Relaxed structures: P63mc CdS(10-10) on P-3m1 La2O2S(0001)

1 cell of CdS(10-10) on 2 of La2O2S(0001), with [1-210] along [11-20]; the film is strained by +3.6% and −2.6% in the plane and −0.1% along its normal. The learned potential PET-MAD placed the film on the substrate, for up to three pairs of terminations. DFT then relaxed up to 6 Å on each side of the interface, with the rest of the substrate held and the rest of the film rigid, and the same atoms of each slab alone.

The interface (12 Cd, 12 La, 12 O and 18 S atoms), relaxed in r2SCAN+rVV10:
54
Lattice="4.0424 0 0 0 7.0017 0 0 0 53.76" pbc="T T F"
O 4.037 2.33 6.658
O 2.016 5.831 6.658
La 2.015 1.164 7.226
La 4.036 4.665 7.226
S 4.037 0.001 9.193
S 2.016 3.501 9.193
La 4.035 2.331 11.151
La 2.014 5.832 11.151
O 2.021 1.167 11.783
O 0 4.668 11.783
O 0 2.334 13.563
O 2.021 5.835 13.563
La 2.021 1.167 14.197
La 0 4.668 14.197
S 0 0 16.138
S 2.021 3.501 16.138
La 0 2.334 18.08
La 2.021 5.835 18.08
O 2.021 1.167 18.714
O 0 4.668 18.714
O 0 2.334 20.494
O 2.021 5.835 20.494
La 2.021 1.167 21.127
La 0 4.667 21.128
S 2.021 3.526 23.095
S 4.042 6.976 23.052
La 4.042 2.269 25.025
La 2.021 5.875 24.998
O 2.021 1.11 25.42
O 4.042 4.766 25.744
S 4.041 2.086 27.967
Cd 4.041 4.576 27.982
S 2.02 5.671 29.007
Cd 2.02 1.227 29.108
Cd 2.019 4.736 31.407
S 2.02 2.186 31.458
Cd 4.041 1.241 32.623
S 4.04 5.664 32.636
S 4.042 2.165 34.992
Cd 4.041 4.742 35.003
Cd 2.02 1.241 36.213
S 2.019 5.664 36.226
S 2.021 2.165 38.581
Cd 2.019 4.742 38.593
Cd 4.041 1.241 39.803
S 4.04 5.664 39.815
S 4.042 2.165 42.171
Cd 4.041 4.742 42.183
Cd 2.02 1.177 43.321
S 2.02 5.626 43.433
S 2.02 2.066 45.73
Cd 2.023 4.682 45.859
Cd 4.04 0.728 46.357
S 0.002 5.446 47.116

The strained slab of P63mc CdS(10-10) alone (12 Cd and 12 S atoms), relaxed in r2SCAN+rVV10:
24
Lattice="4.0424 0 0 0 7.0017 0 0 0 33.6" pbc="T T F"
S 4.038 1.953 7.088
Cd 0 4.238 7.846
Cd 2.017 1.188 8.342
S 2.02 5.574 8.475
S 2.019 2.126 10.771
Cd 2.019 4.678 10.881
Cd 4.04 1.243 12.02
S 4.04 5.665 12.032
S 4.041 2.166 14.388
Cd 4.04 4.744 14.399
Cd 2.019 1.243 15.609
S 2.018 5.665 15.622
S 2.02 2.166 17.977
Cd 2.019 4.744 17.989
Cd 4.04 1.243 19.199
S 4.04 5.665 19.211
S 4.041 2.166 21.567
Cd 4.04 4.744 21.579
Cd 2.019 1.179 22.717
S 2.019 5.627 22.829
S 2.019 2.068 25.126
Cd 2.022 4.684 25.255
Cd 4.04 0.729 25.753
S 0.001 5.447 26.512
